Relaxed structures: F-43m GaN(111)A on Pmn21 AgCd2GaS4(110)

8 cells of GaN(111)A on 1 of AgCd2GaS4(110), with [10-1] along [001]; the film is strained by +3.9% and −3.1% in the plane and +0.0% along its normal. The learned potential PET-MAD placed the film on the substrate, for up to three pairs of terminations. DFT then relaxed up to 6 Å on each side of the interface, with the rest of the substrate held and the rest of the film rigid, and the same atoms of each slab alone.

The interface (10 Ag, 20 Cd, 82 Ga, 72 N and 40 S atoms), relaxed in r2SCAN+rVV10:
224
Lattice="6.6091 0 0 0 10.6688 0 0 0 64" pbc="T T F"
S 2.608 1.434 7.648
S 5.817 4.287 8.102
Ag 0.316 2.09 8.216
Cd 3.55 3.474 8.606
S 2.611 8.671 8.846
Ga 3.265 0.118 9.337
S 5.586 0.179 9.351
Cd 0.244 8.737 9.477
Ga 6.561 4.816 10.133
S 2.227 4.896 10.193
S 5.804 6.901 10.735
Cd 3.289 7.12 10.701
S 2.552 0.924 11.383
Cd 0.01 1.098 11.496
S 5.823 3.457 11.833
Ag 3.278 3.331 11.918
Ag 0.008 7.913 12.887
S 2.542 7.794 13.027
Cd 3.335 10.179 13.325
S 5.872 10.296 13.435
Cd 0.03 4.174 14.115
S 2.567 4.301 14.213
Ga 3.316 6.408 14.661
S 5.591 6.4 14.67
Ga 0.011 0.412 15.441
S 2.287 0.42 15.431
S 5.872 2.519 15.888
Cd 3.335 2.646 15.986
S 2.567 7.193 16.666
Cd 0.03 7.31 16.776
S 5.847 9.694 17.074
Ag 3.312 9.575 17.215
Ag 0.008 3.448 18.15
S 2.542 3.329 18.29
Cd 3.335 5.713 18.589
S 5.872 5.83 18.698
Cd 0.03 10.377 19.379
S 2.567 10.504 19.476
Ga 3.316 1.943 19.924
S 5.591 1.935 19.933
Ga 0.011 6.615 20.704
S 2.287 6.623 20.695
S 5.872 8.722 21.151
Cd 3.335 8.849 21.249
S 2.567 2.727 21.93
Cd 0.03 2.844 22.039
S 5.847 5.229 22.338
Ag 3.312 5.11 22.478
Ag 0.008 9.651 23.413
S 2.542 9.532 23.553
Cd 3.335 1.248 23.852
S 5.872 1.365 23.961
Cd 0.03 5.912 24.642
S 2.567 6.039 24.739
Ga 3.316 8.146 25.187
S 5.591 8.138 25.196
Ga 0.011 2.149 25.967
S 2.287 2.157 25.958
S 5.872 4.256 26.415
Cd 3.335 4.383 26.512
S 2.567 8.931 27.193
Cd 0.03 9.047 27.302
S 5.847 0.763 27.601
Ag 3.312 0.644 27.741
Cd 3.506 7.176 28.706
S 2.43 4.802 28.852
Ag 6.412 4.721 28.954
S 5.986 7.38 28.978
Cd 6.554 1.38 30.039
S 2.422 1.036 30.082
Ga 3.181 3.101 30.385
S 5.352 3.435 30.837
Ag 2.476 6.144 31.069
Ga 6.122 8.316 31.062
S 5.383 10.347 31.713
S 1.643 8.307 31.794
S 4.874 6.721 31.988
S 1.888 3.885 32.153
Cd 6.206 4.985 33.487
Cd 2.991 10.246 33.451
Ga 6.205 10.262 33.989
Ga 1.317 2.299 34.118
Ga 4.577 7.497 34.148
Ga 1.348 7.631 34.09
Ga 2.888 4.887 34.169
Ga 4.651 2.265 34.369
N 1.222 0.456 34.491
N 1.319 5.822 34.641
N 6.247 8.43 34.625
N 4.65 0.45 34.669
N 6.288 3.088 34.653
N 4.479 5.695 34.739
N 2.993 8.393 34.676
N 2.976 3.051 34.777
Ga 1.3 0.353 36.509
Ga 4.596 0.348 36.603
Ga 6.278 3.053 36.619
Ga 1.274 5.735 36.574
Ga 4.579 5.684 36.626
Ga 2.961 8.374 36.59
Ga 6.253 8.376 36.6
Ga 2.95 3.027 36.714
N 2.934 1.182 37.241
N 6.268 1.207 37.231
N 1.3 3.902 37.247
N 6.235 6.549 37.24
N 1.297 9.219 37.218
N 4.609 9.21 37.25
N 4.617 3.859 37.272
N 2.931 6.551 37.27
Ga 2.947 1.155 39.19
Ga 6.252 1.155 39.19
Ga 1.295 3.822 39.19
Ga 4.6 3.822 39.19
Ga 2.947 6.489 39.19
Ga 6.252 6.489 39.19
Ga 1.295 9.156 39.19
Ga 4.6 9.156 39.19
N 1.296 2.007 39.837
N 4.6 2.007 39.837
N 2.948 4.674 39.837
N 6.252 4.674 39.837
N 1.296 7.341 39.837
N 4.6 7.341 39.837
N 2.948 10.008 39.837
N 6.252 10.008 39.837
Ga 1.295 2.044 41.785
Ga 4.6 2.044 41.785
Ga 2.947 4.711 41.785
Ga 6.252 4.711 41.785
Ga 1.295 7.378 41.785
Ga 4.6 7.378 41.785
Ga 2.947 10.046 41.785
Ga 6.252 10.046 41.785
N 1.296 0.229 42.432
N 4.6 0.229 42.432
N 2.948 2.896 42.432
N 6.252 2.896 42.432
N 1.296 5.563 42.432
N 4.6 5.563 42.432
N 2.948 8.23 42.432
N 6.252 8.23 42.432
Ga 1.295 0.266 44.38
Ga 4.6 0.266 44.38
Ga 2.947 2.933 44.38
Ga 6.252 2.933 44.38
Ga 1.295 5.6 44.38
Ga 4.6 5.6 44.38
Ga 2.947 8.267 44.38
Ga 6.252 8.267 44.38
N 2.948 1.118 45.028
N 6.252 1.118 45.028
N 1.296 3.785 45.028
N 4.6 3.785 45.028
N 2.948 6.452 45.028
N 6.252 6.452 45.028
N 1.296 9.119 45.028
N 4.6 9.119 45.028
Ga 2.947 1.155 46.976
Ga 6.252 1.155 46.976
Ga 1.295 3.822 46.976
Ga 4.6 3.822 46.976
Ga 2.947 6.489 46.976
Ga 6.252 6.489 46.976
Ga 1.295 9.156 46.976
Ga 4.6 9.156 46.976
N 1.296 2.007 47.623
N 4.6 2.007 47.623
N 2.948 4.674 47.623
N 6.252 4.674 47.623
N 1.296 7.341 47.623
N 4.6 7.341 47.623
N 2.948 10.008 47.623
N 6.252 10.008 47.623
Ga 1.295 2.044 49.571
Ga 4.6 2.044 49.571
Ga 2.947 4.711 49.571
Ga 6.252 4.711 49.571
Ga 1.295 7.378 49.571
Ga 4.6 7.378 49.571
Ga 2.947 10.046 49.571
Ga 6.252 10.046 49.571
N 1.296 0.229 50.218
N 4.6 0.229 50.218
N 2.948 2.896 50.218
N 6.252 2.896 50.218
N 1.296 5.563 50.218
N 4.6 5.563 50.218
N 2.948 8.23 50.218
N 6.252 8.23 50.218
Ga 4.599 0.173 52.142
Ga 1.294 5.507 52.142
Ga 1.295 0.163 52.167
Ga 2.974 2.855 52.167
Ga 6.226 2.854 52.167
Ga 4.6 5.497 52.167
Ga 2.922 8.189 52.167
Ga 6.279 8.189 52.167
N 2.958 1.016 52.742
N 6.241 1.015 52.742
N 1.295 3.682 52.734
N 2.936 6.35 52.742
N 6.263 6.351 52.742
N 4.6 9.016 52.734
N 4.6 3.701 52.969
N 1.295 9.036 52.969
Ga 1.296 3.498 54.644
Ga 4.6 8.833 54.644
Ga 2.855 1.011 54.668
Ga 6.343 1.011 54.669
Ga 3.038 6.345 54.669
Ga 6.159 6.345 54.668
Ga 4.598 3.658 55.071
Ga 1.293 8.992 55.071
N 1.295 1.781 55.305
N 4.599 7.115 55.305
N 4.598 1.731 55.42
N 2.811 4.543 55.448
N 6.388 4.542 55.447
N 1.294 7.065 55.42
N 3.083 9.876 55.447
N 6.115 9.877 55.448
Ga 4.597 0.049 56.357
Ga 1.293 5.383 56.357

The strained slab of F-43m GaN(111)A alone (72 Ga and 72 N atoms), relaxed in r2SCAN+rVV10:
144
Lattice="6.6091 0 0 0 10.6688 0 0 0 35.84" pbc="T T F"
Ga 1.238 2.237 6.919
Ga 4.659 2.236 6.918
Ga 2.948 4.986 6.924
Ga 1.355 7.57 6.918
Ga 4.542 7.571 6.918
Ga 6.253 10.321 6.925
N 1.294 0.414 7.196
N 4.603 0.414 7.196
N 2.949 3.092 7.194
N 6.253 3.14 7.213
N 1.298 5.748 7.196
N 4.598 5.748 7.196
N 6.253 8.427 7.194
N 2.948 8.474 7.213
Ga 1.317 0.359 9.137
Ga 4.579 0.358 9.137
Ga 1.274 5.693 9.137
Ga 4.622 5.693 9.137
Ga 2.948 3.038 9.244
Ga 6.253 3.041 9.155
Ga 2.948 8.374 9.155
Ga 6.253 8.372 9.244
N 2.948 1.206 9.815
N 6.252 1.205 9.839
N 1.295 3.877 9.816
N 4.601 3.877 9.816
N 2.948 6.538 9.839
N 6.252 6.541 9.816
N 1.297 9.211 9.816
N 4.599 9.211 9.816
Ga 2.947 1.155 11.763
Ga 6.252 1.155 11.763
Ga 1.295 3.822 11.763
Ga 4.599 3.822 11.763
Ga 2.947 6.489 11.763
Ga 6.252 6.489 11.763
Ga 1.295 9.157 11.763
Ga 4.599 9.157 11.763
N 1.295 2.007 12.41
N 4.6 2.007 12.41
N 2.948 4.674 12.41
N 6.252 4.674 12.41
N 1.295 7.341 12.41
N 4.6 7.341 12.41
N 2.948 10.008 12.41
N 6.252 10.008 12.41
Ga 1.295 2.044 14.359
Ga 4.599 2.044 14.359
Ga 2.947 4.711 14.359
Ga 6.252 4.711 14.359
Ga 1.295 7.379 14.359
Ga 4.599 7.379 14.359
Ga 2.947 10.046 14.359
Ga 6.252 10.046 14.359
N 1.295 0.229 15.005
N 4.6 0.229 15.005
N 2.948 2.896 15.005
N 6.252 2.896 15.005
N 1.295 5.563 15.005
N 4.6 5.563 15.005
N 2.948 8.23 15.005
N 6.252 8.23 15.005
Ga 1.295 0.266 16.954
Ga 4.599 0.266 16.954
Ga 2.947 2.933 16.954
Ga 6.252 2.933 16.954
Ga 1.295 5.6 16.954
Ga 4.599 5.6 16.954
Ga 2.947 8.268 16.954
Ga 6.252 8.268 16.954
N 2.948 1.118 17.601
N 6.252 1.118 17.601
N 1.295 3.785 17.601
N 4.6 3.785 17.601
N 2.948 6.452 17.601
N 6.252 6.452 17.601
N 1.295 9.119 17.601
N 4.6 9.119 17.601
Ga 2.947 1.155 19.549
Ga 6.252 1.155 19.549
Ga 1.295 3.822 19.549
Ga 4.599 3.822 19.549
Ga 2.947 6.489 19.549
Ga 6.252 6.489 19.549
Ga 1.295 9.157 19.549
Ga 4.599 9.157 19.549
N 1.295 2.007 20.196
N 4.6 2.007 20.196
N 2.948 4.674 20.196
N 6.252 4.674 20.196
N 1.295 7.341 20.196
N 4.6 7.341 20.196
N 2.948 10.008 20.196
N 6.252 10.008 20.196
Ga 1.295 2.044 22.144
Ga 4.599 2.044 22.144
Ga 2.947 4.711 22.144
Ga 6.252 4.711 22.144
Ga 1.295 7.379 22.144
Ga 4.599 7.379 22.144
Ga 2.947 10.046 22.144
Ga 6.252 10.046 22.144
N 1.295 0.229 22.791
N 4.6 0.229 22.791
N 2.948 2.896 22.791
N 6.252 2.896 22.791
N 1.295 5.563 22.791
N 4.6 5.563 22.791
N 2.948 8.23 22.791
N 6.252 8.23 22.791
Ga 1.295 0.163 24.741
Ga 4.599 0.173 24.716
Ga 2.974 2.855 24.741
Ga 6.226 2.855 24.741
Ga 1.294 5.507 24.716
Ga 4.6 5.498 24.741
Ga 2.921 8.189 24.741
Ga 6.278 8.189 24.741
N 2.958 1.016 25.315
N 6.24 1.016 25.315
N 1.295 3.682 25.307
N 2.936 6.35 25.315
N 6.262 6.351 25.315
N 4.599 9.016 25.307
N 4.6 3.701 25.542
N 1.295 9.036 25.542
Ga 2.855 1.011 27.241
Ga 6.342 1.011 27.242
Ga 1.295 3.498 27.217
Ga 3.038 6.346 27.242
Ga 6.159 6.345 27.241
Ga 4.6 8.833 27.217
Ga 4.598 3.658 27.644
Ga 1.293 8.992 27.644
N 1.295 1.781 27.878
N 4.599 7.115 27.878
N 4.598 1.731 27.994
N 2.811 4.543 28.022
N 6.387 4.542 28.02
N 1.293 7.065 27.994
N 3.083 9.876 28.02
N 6.115 9.878 28.022
Ga 4.597 0.049 28.93
Ga 1.293 5.384 28.93

The interface (10 Ag, 20 Cd, 82 Ga, 72 N and 40 S atoms), relaxed in r2SCAN+rVV10:
224
Lattice="6.6091 0 0 0 10.6688 0 0 0 64" pbc="T T F"
S 2.608 1.434 7.707
S 5.817 4.287 8.161
Ag 0.316 2.09 8.275
Cd 3.55 3.474 8.665
S 2.611 8.671 8.905
Ga 3.265 0.118 9.396
S 5.586 0.179 9.409
Cd 0.244 8.737 9.535
Ga 6.561 4.816 10.191
S 2.227 4.896 10.252
S 5.804 6.901 10.793
Cd 3.289 7.12 10.76
S 2.552 0.924 11.442
Cd 0.01 1.098 11.555
S 5.823 3.457 11.892
Ag 3.278 3.331 11.976
Ag 0.008 7.913 12.945
S 2.542 7.794 13.086
Cd 3.335 10.179 13.384
S 5.872 10.296 13.493
Cd 0.03 4.174 14.174
S 2.567 4.301 14.272
Ga 3.316 6.408 14.719
S 5.591 6.4 14.729
Ga 0.011 0.412 15.499
S 2.287 0.42 15.49
S 5.872 2.519 15.947
Cd 3.335 2.646 16.045
S 2.567 7.193 16.725
Cd 0.03 7.31 16.835
S 5.847 9.694 17.133
Ag 3.312 9.575 17.273
Ag 0.008 3.448 18.209
S 2.542 3.329 18.349
Cd 3.335 5.713 18.647
S 5.872 5.83 18.757
Cd 0.03 10.377 19.437
S 2.567 10.504 19.535
Ga 3.316 1.943 19.982
S 5.591 1.935 19.992
Ga 0.011 6.615 20.763
S 2.287 6.623 20.753
S 5.872 8.722 21.21
Cd 3.335 8.849 21.308
S 2.567 2.727 21.988
Cd 0.03 2.844 22.098
S 5.847 5.229 22.396
Ag 3.312 5.11 22.537
Ag 0.008 9.651 23.472
S 2.542 9.532 23.612
Cd 3.335 1.248 23.91
S 5.872 1.365 24.02
Cd 0.03 5.912 24.7
S 2.567 6.039 24.798
Ga 3.316 8.146 25.246
S 5.591 8.138 25.255
Ga 0.011 2.149 26.026
S 2.287 2.157 26.016
S 5.872 4.256 26.473
Cd 3.335 4.383 26.571
S 2.567 8.931 27.252
Cd 0.03 9.047 27.361
S 5.847 0.763 27.66
Ag 3.312 0.644 27.8
Ag -0.001 5.211 28.752
S 2.535 4.982 28.973
Cd 3.24 7.391 29.137
S 5.759 7.631 29.294
S 2.59 1.559 29.927
Cd 0.073 1.668 29.89
Ga 3.362 3.571 30.62
S 5.601 3.828 30.675
S 2.099 8.407 31.131
Ga 6.481 8.768 31.136
Cd 3.281 10.645 31.732
S 5.908 0.192 31.762
Cd 6.402 5.405 32.47
Ag 2.317 6.323 32.568
S 2.325 3.549 32.683
S 5.074 8.153 32.909
N 4.556 6.54 33.098
N 2.712 10.641 33.778
Ga 1.236 0.771 34.847
Ga 4.149 0.769 34.928
Ga 1.02 6.254 34.853
Ga 2.697 9.035 34.945
Ga 2.704 3.576 34.959
Ga 4.372 6.272 34.988
Ga 5.96 8.837 35.072
Ga 6.024 3.521 35.182
N 5.998 1.645 35.363
N 1.048 4.414 35.615
N 4.369 4.413 35.567
N 2.689 7.134 35.552
N 2.684 1.833 35.707
N 6.019 7.029 35.698
N 0.965 9.693 35.66
N 4.384 9.704 35.742
Ga 6 1.65 37.5
Ga 2.689 7.055 37.525
Ga 2.686 1.709 37.601
Ga 1.05 4.365 37.579
Ga 4.346 4.363 37.573
Ga 6.009 7.021 37.602
Ga 1.025 9.683 37.584
Ga 4.347 9.685 37.63
N 1.012 2.532 38.199
N 4.371 2.53 38.188
N 2.7 5.213 38.184
N 5.999 5.187 38.214
N 1.049 7.862 38.227
N 4.343 7.851 38.23
N 2.68 10.541 38.217
N 6 10.544 38.225
Ga 1.041 2.477 40.157
Ga 4.345 2.477 40.157
Ga 2.693 5.144 40.157
Ga 5.997 5.144 40.157
Ga 1.041 7.812 40.157
Ga 4.345 7.812 40.157
Ga 2.693 10.479 40.157
Ga 5.997 10.479 40.157
N 1.041 0.662 40.804
N 4.346 0.662 40.804
N 2.693 3.329 40.804
N 5.998 3.329 40.804
N 1.041 5.996 40.804
N 4.346 5.996 40.804
N 2.693 8.664 40.804
N 5.998 8.664 40.804
Ga 1.041 0.699 42.752
Ga 4.345 0.699 42.752
Ga 2.693 3.366 42.752
Ga 5.997 3.366 42.752
Ga 1.041 6.034 42.752
Ga 4.345 6.034 42.752
Ga 2.693 8.701 42.752
Ga 5.997 8.701 42.752
N 2.693 1.551 43.399
N 5.998 1.551 43.399
N 1.041 4.218 43.399
N 4.346 4.218 43.399
N 2.693 6.885 43.399
N 5.998 6.885 43.399
N 1.041 9.553 43.399
N 4.346 9.553 43.399
Ga 2.693 1.588 45.348
Ga 5.997 1.588 45.348
Ga 1.041 4.255 45.348
Ga 4.345 4.255 45.348
Ga 2.693 6.923 45.348
Ga 5.997 6.923 45.348
Ga 1.041 9.59 45.348
Ga 4.345 9.59 45.348
N 1.041 2.44 45.995
N 4.346 2.44 45.995
N 2.693 5.107 45.995
N 5.998 5.107 45.995
N 1.041 7.774 45.995
N 4.346 7.774 45.995
N 2.693 10.442 45.995
N 5.998 10.442 45.995
Ga 1.041 2.477 47.943
Ga 4.345 2.477 47.943
Ga 2.693 5.144 47.943
Ga 5.997 5.144 47.943
Ga 1.041 7.812 47.943
Ga 4.345 7.812 47.943
Ga 2.693 10.479 47.943
Ga 5.997 10.479 47.943
N 1.041 0.662 48.59
N 4.346 0.662 48.59
N 2.693 3.329 48.59
N 5.998 3.329 48.59
N 1.041 5.996 48.59
N 4.346 5.996 48.59
N 2.693 8.664 48.59
N 5.998 8.664 48.59
Ga 1.041 0.699 50.538
Ga 4.345 0.699 50.538
Ga 2.693 3.366 50.538
Ga 5.997 3.366 50.538
Ga 1.041 6.034 50.538
Ga 4.345 6.034 50.538
Ga 2.693 8.701 50.538
Ga 5.997 8.701 50.538
N 2.693 1.551 51.185
N 5.998 1.551 51.185
N 1.041 4.218 51.185
N 4.346 4.218 51.185
N 2.693 6.885 51.185
N 5.998 6.885 51.185
N 1.041 9.553 51.185
N 4.346 9.553 51.185
Ga 2.692 1.481 53.135
Ga 5.996 1.498 53.103
Ga 1.023 4.18 53.137
Ga 4.362 4.179 53.137
Ga 2.692 6.832 53.103
Ga 5.997 6.815 53.135
Ga 1.058 9.514 53.137
Ga 4.327 9.514 53.137
N 5.996 5.006 53.75
N 2.692 10.341 53.75
N 1.059 2.352 53.771
N 4.325 2.353 53.771
N 2.693 4.993 53.765
N 1.02 7.687 53.771
N 4.363 7.687 53.771
N 5.997 10.327 53.765
Ga 0.792 2.154 55.685
Ga 4.598 2.155 55.686
Ga 2.692 5.168 55.716
Ga 1.293 7.49 55.686
Ga 4.096 7.489 55.685
Ga 5.997 10.503 55.716
Ga 5.998 4.953 55.77
Ga 2.693 10.287 55.77
N 1.056 0.43 56.295
N 4.329 0.432 56.294
N 5.999 3.16 56.322
N 1.025 5.766 56.294
N 4.361 5.765 56.295
N 2.694 8.495 56.322

The strained slab of F-43m GaN(111)A alone (72 Ga and 72 N atoms), relaxed in r2SCAN+rVV10:
144
Lattice="6.6091 0 0 0 10.6688 0 0 0 35.84" pbc="T T F"
N 1.04 2.648 6.609
N 4.345 7.982 6.608
Ga 1.041 1.039 7.718
Ga 2.478 3.459 7.706
Ga 6.212 3.459 7.706
Ga 4.345 6.374 7.717
Ga 2.908 8.794 7.706
Ga 5.782 8.794 7.706
N 4.345 4.401 8.147
N 1.041 9.735 8.147
Ga 4.345 0.946 8.317
Ga 1.041 6.28 8.316
N 2.707 1.737 8.604
N 5.983 1.737 8.604
N 1.041 4.468 8.613
N 2.678 7.072 8.604
N 6.012 7.072 8.604
N 4.345 9.803 8.613
Ga 4.345 4.363 10.284
Ga 1.04 9.697 10.284
Ga 2.679 1.711 10.524
Ga 6.011 1.711 10.524
Ga 1.04 4.381 10.522
Ga 2.706 7.045 10.524
Ga 5.983 7.045 10.524
Ga 4.345 9.715 10.522
N 1.04 2.558 11.129
N 4.345 2.575 11.098
N 2.725 5.2 11.097
N 5.964 5.2 11.097
N 1.04 7.909 11.098
N 4.345 7.892 11.128
N 2.659 10.534 11.097
N 6.03 10.534 11.097
Ga 1.039 2.497 13.05
Ga 4.344 2.497 13.05
Ga 2.692 5.164 13.05
Ga 5.996 5.164 13.05
Ga 1.039 7.831 13.05
Ga 4.344 7.831 13.05
Ga 2.692 10.498 13.05
Ga 5.996 10.498 13.05
N 1.04 0.681 13.697
N 4.344 0.681 13.697
N 2.692 3.348 13.697
N 5.997 3.348 13.697
N 1.04 6.016 13.697
N 4.344 6.016 13.697
N 2.692 8.683 13.697
N 5.997 8.683 13.697
Ga 1.039 0.718 15.646
Ga 4.344 0.718 15.646
Ga 2.692 3.386 15.646
Ga 5.996 3.386 15.646
Ga 1.039 6.053 15.646
Ga 4.344 6.053 15.646
Ga 2.692 8.72 15.646
Ga 5.996 8.72 15.646
N 2.692 1.57 16.293
N 5.997 1.57 16.293
N 1.04 4.237 16.293
N 4.344 4.237 16.293
N 2.692 6.905 16.293
N 5.997 6.905 16.293
N 1.04 9.572 16.293
N 4.344 9.572 16.293
Ga 2.692 1.607 18.241
Ga 5.996 1.607 18.241
Ga 1.039 4.275 18.241
Ga 4.344 4.275 18.241
Ga 2.692 6.942 18.241
Ga 5.996 6.942 18.241
Ga 1.039 9.609 18.241
Ga 4.344 9.609 18.241
N 1.04 2.459 18.888
N 4.344 2.459 18.888
N 2.692 5.127 18.888
N 5.997 5.127 18.888
N 1.04 7.794 18.888
N 4.344 7.794 18.888
N 2.692 10.461 18.888
N 5.997 10.461 18.888
Ga 1.039 2.497 20.836
Ga 4.344 2.497 20.836
Ga 2.692 5.164 20.836
Ga 5.996 5.164 20.836
Ga 1.039 7.831 20.836
Ga 4.344 7.831 20.836
Ga 2.692 10.498 20.836
Ga 5.996 10.498 20.836
N 1.04 0.681 21.483
N 4.344 0.681 21.483
N 2.692 3.348 21.483
N 5.997 3.348 21.483
N 1.04 6.016 21.483
N 4.344 6.016 21.483
N 2.692 8.683 21.483
N 5.997 8.683 21.483
Ga 1.039 0.718 23.431
Ga 4.344 0.718 23.431
Ga 2.692 3.386 23.431
Ga 5.996 3.386 23.431
Ga 1.039 6.053 23.431
Ga 4.344 6.053 23.431
Ga 2.692 8.72 23.431
Ga 5.996 8.72 23.431
N 2.692 1.57 24.078
N 5.997 1.57 24.078
N 1.04 4.237 24.078
N 4.344 4.237 24.078
N 2.692 6.905 24.078
N 5.997 6.905 24.078
N 1.04 9.572 24.078
N 4.344 9.572 24.078
Ga 2.691 1.5 26.028
Ga 5.995 1.517 25.996
Ga 1.021 4.199 26.03
Ga 4.361 4.199 26.03
Ga 5.995 6.834 26.028
Ga 2.69 6.851 25.996
Ga 1.056 9.533 26.03
Ga 4.326 9.533 26.03
N 5.995 5.025 26.643
N 2.69 10.36 26.643
N 1.057 2.371 26.664
N 4.324 2.372 26.664
N 2.692 5.012 26.659
N 1.019 7.706 26.664
N 4.362 7.706 26.664
N 5.996 10.346 26.659
Ga 0.79 2.174 28.578
Ga 4.596 2.174 28.579
Ga 2.691 5.188 28.609
Ga 1.292 7.509 28.579
Ga 4.095 7.508 28.578
Ga 5.995 10.522 28.609
Ga 5.997 4.972 28.663
Ga 2.692 10.306 28.663
N 1.055 0.449 29.188
N 4.328 0.451 29.188
N 5.997 3.179 29.216
N 1.023 5.786 29.188
N 4.36 5.784 29.188
N 2.693 8.514 29.216
